Relaxed crystal structures

NiV2O6 (Pmma), relaxed in r2SCAN+U:
{"group": "Pmma", "cell": {"a": 9.68, "b": 3.513, "c": 6.898}, "sites": [["Ni", "2a", 0, 0, 0], ["V", "2f", 0.25, 0.5, 0.2472], ["V", "2e", 0.25, 0, 0.6289], ["O", "4j", 0.1092, 0.5, 0.107], ["O", "4i", 0.1117, 0, 0.7658], ["O", "2e", 0.25, 0, 0.3264], ["O", "2f", 0.25, 0.5, 0.5365]]}

NiV2O6 (P2/m), relaxed in r2SCAN+U:
{"group": "P2/m", "cell": {"a": 9.564, "b": 3.341, "c": 6.832, "beta": 100.35}, "sites": [["Ni", "1a", 0, 0, 0], ["Ni", "1d", 0.5, 0, 0], ["V", "2n", 0.2825, 0.5, 0.2582], ["V", "2m", 0.8137, 0, 0.3776], ["O", "2n", 0.1376, 0.5, 0.0807], ["O", "2n", 0.4235, 0.5, 0.1413], ["O", "2m", 0.3083, 0, 0.3629], ["O", "2m", 0.6757, 0, 0.1993], ["O", "2m", 0.9558, 0, 0.2699], ["O", "2n", 0.8214, 0.5, 0.4915]]}

NiV2O6 (C2/m), relaxed in r2SCAN+U:
{"group": "C2/m", "cell": {"a": 10.126, "b": 3.124, "c": 7.336, "beta": 97.61}, "sites": [["Ni", "2a", 0, 0, 0], ["V", "4i", 0.3173, 0, 0.2925], ["O", "4i", 0.4355, 0, 0.1506], ["O", "4i", 0.1734, 0, 0.1649], ["O", "4i", 0.1612, 0, 0.5865]]}

NiV2O6 (Pbam), relaxed in r2SCAN+U:
{"group": "Pbam", "cell": {"a": 9.691, "b": 14.272, "c": 3.209}, "sites": [["Ni", "4g", 0.0709, 0.2551, 0], ["V", "4h", 0.3275, 0.3759, 0.5], ["V", "4g", 0.8166, 0.4317, 0], ["O", "4h", 0.1856, 0.3098, 0.5], ["O", "4h", 0.4593, 0.2991, 0.5], ["O", "4g", 0.3541, 0.4289, 0], ["O", "4g", 0.6877, 0.3578, 0], ["O", "4g", 0.9598, 0.3707, 0], ["O", "4h", 0.8161, 0.4931, 0.5]]}

NiV2O6 (P2/m), relaxed in r2SCAN+U:
{"group": "P2/m", "cell": {"a": 9.647, "b": 3.279, "c": 20.901, "beta": 94.62}, "sites": [["Ni", "1a", 0, 0, 0], ["Ni", "1d", 0.5, 0, 0], ["Ni", "2m", 0.9235, 0, 0.3288], ["Ni", "2m", 0.4231, 0, 0.3293], ["V", "2n", 0.2652, 0.5, 0.0845], ["V", "2m", 0.7832, 0, 0.1227], ["V", "2n", 0.6564, 0.5, 0.2442], ["V", "2m", 0.1413, 0, 0.206], ["V", "2n", 0.1864, 0.5, 0.4143], ["V", "2m", 0.7038, 0, 0.4527], ["O", "2n", 0.1297, 0.5, 0.0293], ["O", "2n", 0.4085, 0.5, 0.0436], ["O", "2m", 0.2877, 0, 0.1199], ["O", "2m", 0.654, 0, 0.0676], ["O", "2m", 0.9274, 0, 0.0853], ["O", "2n", 0.7854, 0.5, 0.162], ["O", "2n", 0.7934, 0.5, 0.2981], ["O", "2n", 0.5154, 0.5, 0.2872], ["O", "2m", 0.6326, 0, 0.2089], ["O", "2m", 0.2715, 0, 0.2608], ["O", "2m", -0.0023, 0, 0.2438], ["O", "2n", 0.1375, 0.5, 0.1666], ["O", "2n", 0.3265, 0.5, 0.3727], ["O", "2n", 0.0485, 0.5, 0.3592], ["O", "2m", 0.1621, 0, 0.4478], ["O", "2m", 0.8418, 0, 0.4119], ["O", "2m", 0.5679, 0, 0.4006], ["O", "2n", 0.6901, 0.5, 0.492]]}

NiV2O6 (Pmc21), relaxed in r2SCAN+U:
{"group": "Pmc2_1", "cell": {"a": 3.259, "b": 7.206, "c": 9.538}, "sites": [["Ni", "2a", 0, 0.9566, 0], ["V", "2b", 0.5, 0.246, 0.2245], ["V", "2a", 0, 0.6456, 0.2724], ["O", "2b", 0.5, 0.0654, 0.112], ["O", "2b", 0.5, 0.1524, 0.3841], ["O", "2a", 0, 0.338, 0.1838], ["O", "2a", 0, 0.7294, 0.1126], ["O", "2a", 0, 0.8235, 0.3785], ["O", "2b", 0.5, 0.5364, 0.3079]]}

NiV2O6 (Pmma), relaxed in HSE06:
{"group": "Pmma", "cell": {"a": 9.694, "b": 3.51, "c": 6.868}, "sites": [["Ni", "2a", 0, 0, 0], ["V", "2e", 0.25, 0, 0.3706], ["V", "2f", 0.25, 0.5, 0.7506], ["O", "2e", 0.25, 0, 0.6716], ["O", "2f", 0.25, 0.5, 0.4626], ["O", "4i", 0.1137, 0, 0.2339], ["O", "4j", 0.1105, 0.5, 0.8897]]}
